Relaxed point defects in BaCN2 (R-3m)

Each is one defect in a periodic cell, named by the atoms that it adds and removes. Nearby atoms may have rearranged, and its site needn't be the most stable one. Unless it was free, the lattice is the bulk crystal's, which may come from another functional.

Ba in place of one N atom (Ba13C12N23, charge +2, atomic moments summing to 0.4 μB), loosely relaxed in r2SCAN:
48
Lattice="8.6073 -2.4847 5.1043 8.6073 2.4847 -5.1043 2.1518 11.1812 0" pbc="T T T"
N 12.799 12.418 -3.789
N 10.778 8.658 -3.682
N 8.614 12.673 -3.678
N 8.627 4.886 -3.492
C 13.229 5.117 -2.779
C 12.793 12.331 -2.557
C 6.513 1.217 -2.471
C 6.388 8.695 -2.522
C 10.812 8.758 -2.449
C 8.611 4.894 -2.262
N 3.872 5.118 -1.556
N 13.324 5.088 -1.548
N 15.249 8.598 -1.459
N 6.542 0.987 -1.261
N 10.659 1.102 -1.322
N 6.38 8.716 -1.288
N 2.24 1.259 -1.236
N 15.011 1.303 -1.248
N 10.827 8.848 -1.219
N 8.594 4.88 -1.017
Ba 6.079 3.695 -0.816
Ba 11.125 3.733 -0.749
Ba 8.633 7.635 -0.177
Ba 12.98 7.481 -0.064
Ba 15.039 11.141 -0.092
Ba 4.201 7.466 -0.023
Ba 4.311 -0.036 0.105
Ba 2.11 3.706 0.091
Ba 15.106 3.695 0.108
Ba 8.652 0.058 0.389
Ba 17.223 7.565 0.505
N 4.485 2.634 1.099
N 12.733 2.564 1.093
N 6.329 6.061 1.196
N 10.869 6.065 1.215
N 15.021 6.187 1.348
N 8.567 9.806 1.396
N 13.083 9.835 1.402
Ba 8.592 4.534 1.877
C 12.583 2.61 2.318
C 6.406 6.139 2.431
C 10.792 6.149 2.45
C 6.41 -1.278 2.626
C 13.045 9.895 2.634
C 8.614 1.788 2.897
N 10.566 6.136 3.666
N 8.603 2.624 3.772
Ba 10.75 8.718 4.988

C in place of one N atom (Ba12C13N23, charge -1), loosely relaxed in r2SCAN:
48
Lattice="8.6073 -2.4847 5.1043 8.6073 2.4847 -5.1043 2.1518 11.1812 0" pbc="T T T"
Ba 8.609 2.485 -5.084
N 8.602 4.955 -3.806
N 10.785 8.72 -3.804
N 8.607 12.417 -3.784
C 8.605 4.96 -2.572
C 12.869 4.973 -2.568
C 6.434 8.717 -2.572
C 10.769 8.705 -2.571
C 12.926 12.407 -2.551
C 8.593 12.411 -2.549
N 6.428 1.226 -1.316
N 10.789 1.227 -1.319
N 15.068 1.185 -1.327
N 4.324 5.008 -1.329
N 8.608 4.966 -1.337
N 12.89 4.991 -1.334
N 6.45 8.723 -1.336
N 10.754 8.692 -1.336
N 15.049 8.739 -1.335
Ba 2.131 3.741 -0.094
Ba 15.089 3.747 -0.11
Ba 17.207 7.427 -0.07
Ba 12.918 -0.004 0.024
Ba 4.307 7.45 -0.029
Ba 8.604 7.45 -0.042
Ba 12.926 7.448 -0.027
Ba 6.452 11.169 0.017
Ba 8.611 0.037 0.076
Ba 6.502 3.711 0.075
Ba 10.712 3.704 0.082
N 4.241 2.47 1.302
N 12.975 2.483 1.308
N 15.026 6.224 1.3
N 6.444 6.259 1.302
N 10.766 6.268 1.303
N 4.303 9.923 1.317
N 8.575 9.872 1.309
N 12.93 9.887 1.315
C 8.597 2.467 1.419
C 12.954 2.504 2.542
C 6.444 6.258 2.535
C 10.773 6.259 2.537
C 8.594 9.876 2.543
C 12.915 9.889 2.549
C 8.605 2.492 2.712
N 10.751 -1.289 3.783
N 10.782 6.248 3.771
N 8.613 2.516 3.986
